Relaxed structures from a DFT study of Mo(N(CH3)2)4 adsorbed on Si-terminated tetragonal MoSi2(112)

They can include metastable forms and reference structures, such as a clean host or a free molecule. Learned potentials proposed many of the starting structures, and made any amorphous part.

A slab (C8H24Mo33N4Si80), relaxed in rev-vdW-DF2 with the first 64 atoms held:
149
Lattice="12.8556 0 0 -0.0108 12.8556 0 0 0 27.5" pbc="T T F"
Si 0.033 0.033 6
Si 6.461 0.033 6
Si 3.244 3.247 6
Si 9.672 3.247 6
Si 0.028 6.461 6
Si 6.456 6.461 6
Si 3.239 9.675 6
Si 9.667 9.675 6
Si 4.03 0.817 6.673
Si 10.458 0.817 6.673
Si 0.814 4.031 6.673
Si 7.242 4.031 6.673
Si 4.025 7.245 6.673
Si 10.453 7.245 6.673
Si 0.808 10.459 6.673
Si 7.236 10.459 6.673
Mo 1.63 1.631 7.321
Mo 8.058 1.631 7.321
Mo 4.841 4.845 7.321
Mo 11.269 4.845 7.321
Mo 1.624 8.059 7.321
Mo 8.052 8.059 7.321
Mo 4.836 11.273 7.321
Mo 11.263 11.273 7.321
Si 5.657 2.445 7.968
Si 12.085 2.445 7.968
Si 2.44 5.659 7.968
Si 8.868 5.659 7.968
Si 5.652 8.873 7.968
Si 12.079 8.873 7.968
Si 2.435 12.087 7.968
Si 8.863 12.087 7.968
Si 0.015 0.015 8.641
Si 6.443 0.015 8.641
Si 3.226 3.229 8.641
Si 9.654 3.229 8.641
Si 0.01 6.443 8.641
Si 6.438 6.443 8.641
Si 3.221 9.657 8.641
Si 9.649 9.657 8.641
Mo 4.042 0.829 9.289
Mo 10.47 0.829 9.289
Mo 0.826 4.043 9.289
Mo 7.253 4.043 9.289
Mo 4.037 7.257 9.289
Mo 10.465 7.257 9.289
Mo 0.82 10.471 9.289
Mo 7.248 10.471 9.289
Si 1.642 1.643 9.937
Si 8.069 1.643 9.937
Si 4.853 4.857 9.937
Si 11.281 4.857 9.937
Si 1.636 8.071 9.937
Si 8.064 8.071 9.937
Si 4.847 11.285 9.937
Si 11.275 11.285 9.937
Si 5.639 2.427 10.609
Si 12.066 2.427 10.609
Si 2.422 5.641 10.609
Si 8.85 5.641 10.609
Si 5.633 8.855 10.609
Si 12.061 8.855 10.609
Si 2.417 12.069 10.609
Si 8.845 12.069 10.609
Mo 0.027 0.017 11.248
Mo 9.659 3.239 11.25
Mo 6.451 0.022 11.255
Mo 3.231 3.235 11.273
Mo 0.018 6.449 11.265
Mo 6.446 6.451 11.257
Mo 3.23 9.665 11.256
Mo 9.656 9.663 11.255
Si 0.804 4.027 11.839
Si 7.234 4.035 11.85
Si 4.018 7.247 11.842
Si 4.027 0.814 11.863
Si 10.452 0.81 11.852
Si 10.45 7.243 11.857
Si 0.808 10.454 11.853
Si 7.231 10.459 11.853
Si 1.627 1.623 12.736
Si 8.064 1.624 12.722
Si 4.852 4.842 12.744
Si 11.278 4.837 12.74
Si 1.632 8.061 12.749
Si 8.06 8.055 12.733
Si 4.843 11.27 12.739
Si 11.269 11.268 12.728
Mo 5.615 2.402 13.171
Mo 12.049 2.403 13.15
Mo 2.403 5.624 13.172
Mo 8.833 5.617 13.175
Mo 5.612 8.834 13.172
Mo 12.039 8.831 13.173
Mo 8.824 12.047 13.177
Mo 2.393 12.052 13.175
Si 0.028 0.004 13.833
Si 9.693 3.209 13.836
Si 0.035 6.409 13.848
Si 9.67 9.637 13.848
Si 6.455 12.848 13.848
Si 3.236 3.22 13.858
Si 6.468 6.422 13.855
Si 3.232 9.647 13.852
Si 10.483 0.706 14.338
Si 7.315 3.849 14.328
Si 4.057 7.104 14.303
Si 7.275 10.305 14.344
Si 0.791 10.377 14.344
Si 4.083 0.662 14.362
Si 0.871 3.888 14.409
Si 10.473 7.128 14.351
H 11.426 3.869 15.993
H 1.651 8.251 16.18
H 12.809 1.798 16.326
H 5.173 3.473 16.327
H 4.598 5.16 16.28
H 1.733 1.952 16.408
N 0.675 3.808 16.353
H 12.105 5.38 16.632
C 12.164 4.283 16.706
C 0.784 2.376 16.766
C 4.804 4.31 16.945
H 0.399 7.202 16.86
C 1.346 7.713 17.098
H 4.059 7.969 17.096
N 2.373 6.758 17.491
H 4.029 1.851 17.67
N 3.602 3.925 17.683
H 11.902 3.947 17.72
H 5.611 4.589 17.651
Mo 1.964 4.894 17.685
H 0.723 2.301 17.866
C 3.594 7.416 17.937
H 1.156 8.46 17.892
H 4.322 6.681 18.305
C 3.806 2.659 18.391
H 3.384 8.145 18.742
H 2.913 2.384 18.968
H 4.666 2.736 19.082
H 12.298 5.602 19.098
N 1.354 4.786 19.536
C 0.094 5.395 19.957
H 3.232 4.281 20.377
H 0.268 6.351 20.489
H 12.398 4.726 20.644
C 2.264 4.698 20.677
H 2.441 5.693 21.131
H 1.834 4.05 21.464

A slab (C8H24Mo33N4Si80), relaxed in rev-vdW-DF2 with the first 64 atoms held:
149
Lattice="12.8556 0 0 -0.0108 12.8556 0 0 0 27.5" pbc="T T F"
Si 0.033 0.033 6
Si 6.461 0.033 6
Si 3.244 3.247 6
Si 9.672 3.247 6
Si 0.028 6.461 6
Si 6.456 6.461 6
Si 3.239 9.675 6
Si 9.667 9.675 6
Si 4.03 0.817 6.673
Si 10.458 0.817 6.673
Si 0.814 4.031 6.673
Si 7.242 4.031 6.673
Si 4.025 7.245 6.673
Si 10.453 7.245 6.673
Si 0.808 10.459 6.673
Si 7.236 10.459 6.673
Mo 1.63 1.631 7.321
Mo 8.058 1.631 7.321
Mo 4.841 4.845 7.321
Mo 11.269 4.845 7.321
Mo 1.624 8.059 7.321
Mo 8.052 8.059 7.321
Mo 4.836 11.273 7.321
Mo 11.263 11.273 7.321
Si 5.657 2.445 7.968
Si 12.085 2.445 7.968
Si 2.44 5.659 7.968
Si 8.868 5.659 7.968
Si 5.652 8.873 7.968
Si 12.079 8.873 7.968
Si 2.435 12.087 7.968
Si 8.863 12.087 7.968
Si 0.015 0.015 8.641
Si 6.443 0.015 8.641
Si 3.226 3.229 8.641
Si 9.654 3.229 8.641
Si 0.01 6.443 8.641
Si 6.438 6.443 8.641
Si 3.221 9.657 8.641
Si 9.649 9.657 8.641
Mo 4.042 0.829 9.289
Mo 10.47 0.829 9.289
Mo 0.826 4.043 9.289
Mo 7.253 4.043 9.289
Mo 4.037 7.257 9.289
Mo 10.465 7.257 9.289
Mo 0.82 10.471 9.289
Mo 7.248 10.471 9.289
Si 1.642 1.643 9.937
Si 8.069 1.643 9.937
Si 4.853 4.857 9.937
Si 11.281 4.857 9.937
Si 1.636 8.071 9.937
Si 8.064 8.071 9.937
Si 4.847 11.285 9.937
Si 11.275 11.285 9.937
Si 5.639 2.427 10.609
Si 12.066 2.427 10.609
Si 2.422 5.641 10.609
Si 8.85 5.641 10.609
Si 5.633 8.855 10.609
Si 12.061 8.855 10.609
Si 2.417 12.069 10.609
Si 8.845 12.069 10.609
Mo 0.028 0.021 11.247
Mo 6.446 0.022 11.26
Mo 3.235 3.234 11.251
Mo 9.656 3.24 11.252
Mo 0.017 6.449 11.27
Mo 6.442 6.453 11.254
Mo 3.23 9.665 11.257
Mo 9.653 9.663 11.261
Si 10.459 0.809 11.844
Si 7.241 4.025 11.847
Si 4.02 7.239 11.846
Si 7.242 10.449 11.848
Si 4.026 0.807 11.857
Si 0.798 4.034 11.856
Si 10.46 7.239 11.875
Si 0.812 10.452 11.885
Si 1.623 1.643 12.733
Si 8.057 1.647 12.72
Si 4.845 4.863 12.731
Si 1.614 8.069 12.732
Si 8.049 8.061 12.725
Si 4.821 11.279 12.737
Si 11.267 11.289 12.712
Si 11.278 4.858 12.784
Mo 12.04 8.833 13.144
Mo 5.615 2.404 13.177
Mo 12.045 2.413 13.164
Mo 2.404 5.607 13.173
Mo 8.827 5.626 13.167
Mo 5.614 8.826 13.176
Mo 2.382 12.042 13.19
Mo 8.824 12.05 13.176
Si 12.846 0.064 13.837
Si 3.232 3.251 13.817
Si 9.641 3.285 13.849
Si 6.424 0.06 13.852
Si 0.029 6.447 13.88
Si 6.432 6.479 13.856
Si 3.174 9.68 13.851
Si 9.649 9.7 13.867
Si 3.853 0.856 14.348
Si 10.272 0.916 14.306
Si 7.09 4.093 14.323
Si 3.862 7.282 14.314
Si 7.024 10.546 14.318
Si 10.317 7.307 14.39
Si 0.487 10.566 14.423
Si 0.81 3.893 14.501
Mo 11.778 8.713 16.016
N 0.909 3.76 16.239
H 10.573 5.641 16.299
H 11.861 2.874 16.398
H 2.832 4.61 16.421
H 2.147 6.974 16.597
H 10.801 12.376 16.681
N 10.875 10.268 16.807
H 8.871 10.947 16.769
H 12.442 11.69 16.803
H 0.502 6.36 16.86
N 0.685 8.474 16.863
H 2.582 9.42 16.88
C 12.77 3.019 16.997
C 2.129 3.991 16.995
H 9.055 9.19 17.019
H 2.632 3.035 17.245
C 1.207 7.148 17.155
H 1.204 10.501 17.205
C 11.409 11.575 17.151
H 0.292 2.019 17.296
C 10.383 6.125 17.266
C 9.486 10.169 17.259
H 9.284 6.197 17.399
N 11.019 7.431 17.351
C 1.592 9.491 17.371
H 12.502 3.568 17.921
H 1.906 4.509 17.947
H 10.769 5.458 18.061
H 1.436 7.053 18.235
H 11.371 11.725 18.249
H 9.431 10.335 18.352
H 1.747 9.343 18.459
C 11.204 7.785 18.758
H 11.615 8.796 18.866
H 11.888 7.073 19.257
H 10.239 7.738 19.298

A slab (C8H24Mo33N4Si80), relaxed in rev-vdW-DF2 with the first 64 atoms held:
149
Lattice="12.8556 0 0 -0.0108 12.8556 0 0 0 27.5" pbc="T T F"
Si 0.033 0.033 6
Si 6.461 0.033 6
Si 3.244 3.247 6
Si 9.672 3.247 6
Si 0.028 6.461 6
Si 6.456 6.461 6
Si 3.239 9.675 6
Si 9.667 9.675 6
Si 4.03 0.817 6.673
Si 10.458 0.817 6.673
Si 0.814 4.031 6.673
Si 7.242 4.031 6.673
Si 4.025 7.245 6.673
Si 10.453 7.245 6.673
Si 0.808 10.459 6.673
Si 7.236 10.459 6.673
Mo 1.63 1.631 7.321
Mo 8.058 1.631 7.321
Mo 4.841 4.845 7.321
Mo 11.269 4.845 7.321
Mo 1.624 8.059 7.321
Mo 8.052 8.059 7.321
Mo 4.836 11.273 7.321
Mo 11.263 11.273 7.321
Si 5.657 2.445 7.968
Si 12.085 2.445 7.968
Si 2.44 5.659 7.968
Si 8.868 5.659 7.968
Si 5.652 8.873 7.968
Si 12.079 8.873 7.968
Si 2.435 12.087 7.968
Si 8.863 12.087 7.968
Si 0.015 0.015 8.641
Si 6.443 0.015 8.641
Si 3.226 3.229 8.641
Si 9.654 3.229 8.641
Si 0.01 6.443 8.641
Si 6.438 6.443 8.641
Si 3.221 9.657 8.641
Si 9.649 9.657 8.641
Mo 4.042 0.829 9.289
Mo 10.47 0.829 9.289
Mo 0.826 4.043 9.289
Mo 7.253 4.043 9.289
Mo 4.037 7.257 9.289
Mo 10.465 7.257 9.289
Mo 0.82 10.471 9.289
Mo 7.248 10.471 9.289
Si 1.642 1.643 9.937
Si 8.069 1.643 9.937
Si 4.853 4.857 9.937
Si 11.281 4.857 9.937
Si 1.636 8.071 9.937
Si 8.064 8.071 9.937
Si 4.847 11.285 9.937
Si 11.275 11.285 9.937
Si 5.639 2.427 10.609
Si 12.066 2.427 10.609
Si 2.422 5.641 10.609
Si 8.85 5.641 10.609
Si 5.633 8.855 10.609
Si 12.061 8.855 10.609
Si 2.417 12.069 10.609
Si 8.845 12.069 10.609
Mo 0.027 0.018 11.248
Mo 9.658 3.239 11.25
Mo 6.451 0.022 11.255
Mo 3.231 3.235 11.273
Mo 0.018 6.449 11.265
Mo 6.446 6.451 11.257
Mo 3.23 9.666 11.256
Mo 9.656 9.664 11.255
Si 0.804 4.026 11.839
Si 4.019 7.246 11.841
Si 4.027 0.814 11.863
Si 10.452 0.81 11.852
Si 7.234 4.035 11.85
Si 10.449 7.243 11.857
Si 0.809 10.454 11.853
Si 7.231 10.459 11.853
Si 1.628 1.624 12.736
Si 8.063 1.626 12.723
Si 4.851 4.844 12.747
Si 11.277 4.837 12.74
Si 1.631 8.063 12.749
Si 8.059 8.055 12.734
Si 4.842 11.27 12.74
Si 11.268 11.27 12.727
Mo 5.615 2.402 13.171
Mo 12.048 2.404 13.151
Mo 2.403 5.625 13.172
Mo 8.833 5.617 13.175
Mo 5.612 8.834 13.172
Mo 12.039 8.831 13.172
Mo 8.824 12.047 13.177
Mo 2.393 12.052 13.175
Si 0.024 0.009 13.834
Si 9.687 3.211 13.835
Si 0.034 6.409 13.847
Si 9.668 9.638 13.848
Si 6.453 12.848 13.848
Si 3.234 3.221 13.858
Si 6.461 6.424 13.854
Si 3.226 9.651 13.851
Si 10.47 0.72 14.339
Si 7.302 3.864 14.33
Si 4.037 7.126 14.303
Si 7.271 10.309 14.344
Si 0.771 10.397 14.343
Si 4.08 0.667 14.362
Si 0.866 3.896 14.41
Si 10.469 7.133 14.352
H 11.42 3.85 15.996
H 1.597 8.277 16.161
H 12.831 1.8 16.333
H 5.164 3.528 16.337
H 4.576 5.21 16.28
H 1.752 1.978 16.421
N 0.67 3.82 16.354
H 12.079 5.374 16.622
C 12.153 4.279 16.705
C 0.797 2.39 16.774
H 0.356 7.215 16.846
C 4.79 4.366 16.95
C 1.297 7.738 17.081
H 4.006 8.027 17.082
N 2.334 6.797 17.478
H 4.039 1.908 17.704
H 11.896 3.947 17.721
N 3.591 3.978 17.693
H 5.595 4.656 17.653
Mo 1.943 4.93 17.681
H 0.733 2.32 17.874
C 3.547 7.47 17.924
H 1.098 8.487 17.872
H 4.283 6.745 18.295
C 3.807 2.722 18.415
H 3.327 8.199 18.728
H 2.916 2.446 18.994
H 4.666 2.816 19.106
H 12.264 5.626 19.072
N 1.325 4.833 19.53
C 0.059 5.437 19.937
H 3.204 4.356 20.386
H 0.222 6.402 20.455
H 12.366 4.773 20.631
C 2.232 4.77 20.675
H 2.399 5.774 21.114
H 1.804 4.132 21.471

A slab (C8H24Mo33N4Si80), relaxed in rev-vdW-DF2 with the first 64 atoms held:
149
Lattice="12.8556 0 0 -0.0108 12.8556 0 0 0 27.5" pbc="T T F"
Si 0.033 0.033 6
Si 6.461 0.033 6
Si 3.244 3.247 6
Si 9.672 3.247 6
Si 0.028 6.461 6
Si 6.456 6.461 6
Si 3.239 9.675 6
Si 9.667 9.675 6
Si 4.03 0.817 6.673
Si 10.458 0.817 6.673
Si 0.814 4.031 6.673
Si 7.242 4.031 6.673
Si 4.025 7.245 6.673
Si 10.453 7.245 6.673
Si 0.808 10.459 6.673
Si 7.236 10.459 6.673
Mo 1.63 1.631 7.321
Mo 8.058 1.631 7.321
Mo 4.841 4.845 7.321
Mo 11.269 4.845 7.321
Mo 1.624 8.059 7.321
Mo 8.052 8.059 7.321
Mo 4.836 11.273 7.321
Mo 11.263 11.273 7.321
Si 5.657 2.445 7.968
Si 12.085 2.445 7.968
Si 2.44 5.659 7.968
Si 8.868 5.659 7.968
Si 5.652 8.873 7.968
Si 12.079 8.873 7.968
Si 2.435 12.087 7.968
Si 8.863 12.087 7.968
Si 0.015 0.015 8.641
Si 6.443 0.015 8.641
Si 3.226 3.229 8.641
Si 9.654 3.229 8.641
Si 0.01 6.443 8.641
Si 6.438 6.443 8.641
Si 3.221 9.657 8.641
Si 9.649 9.657 8.641
Mo 4.042 0.829 9.289
Mo 10.47 0.829 9.289
Mo 0.826 4.043 9.289
Mo 7.253 4.043 9.289
Mo 4.037 7.257 9.289
Mo 10.465 7.257 9.289
Mo 0.82 10.471 9.289
Mo 7.248 10.471 9.289
Si 1.642 1.643 9.937
Si 8.069 1.643 9.937
Si 4.853 4.857 9.937
Si 11.281 4.857 9.937
Si 1.636 8.071 9.937
Si 8.064 8.071 9.937
Si 4.847 11.285 9.937
Si 11.275 11.285 9.937
Si 5.639 2.427 10.609
Si 12.066 2.427 10.609
Si 2.422 5.641 10.609
Si 8.85 5.641 10.609
Si 5.633 8.855 10.609
Si 12.061 8.855 10.609
Si 2.417 12.069 10.609
Si 8.845 12.069 10.609
Mo 0.027 0.018 11.248
Mo 6.451 0.022 11.255
Mo 3.231 3.235 11.273
Mo 9.659 3.239 11.25
Mo 0.018 6.449 11.265
Mo 6.446 6.451 11.258
Mo 3.23 9.665 11.256
Mo 9.656 9.664 11.255
Si 0.804 4.027 11.839
Si 4.018 7.247 11.841
Si 4.027 0.814 11.863
Si 10.453 0.81 11.852
Si 7.234 4.035 11.85
Si 10.449 7.243 11.857
Si 0.808 10.454 11.853
Si 7.231 10.46 11.853
Si 1.628 1.623 12.736
Si 8.063 1.625 12.722
Si 4.852 4.842 12.744
Si 11.278 4.837 12.739
Si 1.631 8.062 12.749
Si 8.06 8.055 12.733
Si 4.843 11.269 12.74
Si 11.269 11.269 12.728
Mo 5.614 2.403 13.171
Mo 12.049 2.403 13.151
Mo 2.403 5.625 13.172
Mo 8.833 5.616 13.175
Mo 5.612 8.834 13.172
Mo 12.038 8.831 13.172
Mo 8.823 12.047 13.177
Mo 2.393 12.052 13.175
Si 0.028 0.005 13.834
Si 9.692 3.208 13.836
Si 0.034 6.41 13.848
Si 9.669 9.638 13.848
Si 6.454 12.848 13.848
Si 3.235 3.22 13.858
Si 6.468 6.422 13.855
Si 3.231 9.647 13.852
Si 10.482 0.707 14.338
Si 7.313 3.849 14.328
Si 4.058 7.102 14.301
Si 7.275 10.305 14.344
Si 0.789 10.379 14.343
Si 4.081 0.665 14.362
Si 0.869 3.891 14.409
Si 10.472 7.129 14.351
H 11.423 3.852 15.999
H 1.625 8.261 16.165
H 12.822 1.802 16.333
H 5.167 3.475 16.335
H 4.599 5.164 16.276
H 1.744 1.968 16.419
N 0.673 3.817 16.353
H 12.088 5.378 16.615
C 12.158 4.283 16.704
C 0.792 2.387 16.773
C 4.803 4.318 16.947
H 0.388 7.205 16.864
C 1.334 7.725 17.089
H 4.044 8.004 17.069
N 2.371 6.78 17.475
H 5.612 4.6 17.65
H 4.02 1.869 17.699
N 3.599 3.945 17.69
H 11.904 3.958 17.723
Mo 1.964 4.917 17.676
H 0.729 2.318 17.873
C 3.591 7.446 17.912
H 1.145 8.475 17.881
H 4.328 6.715 18.271
C 3.801 2.686 18.411
H 3.383 8.171 18.722
H 2.908 2.42 18.993
H 4.663 2.768 19.1
H 12.29 5.62 19.08
N 1.351 4.82 19.527
C 0.088 5.426 19.941
H 3.233 4.337 20.375
H 0.256 6.388 20.463
H 12.396 4.761 20.636
C 2.262 4.751 20.669
H 2.432 5.753 21.111
H 1.836 4.111 21.464
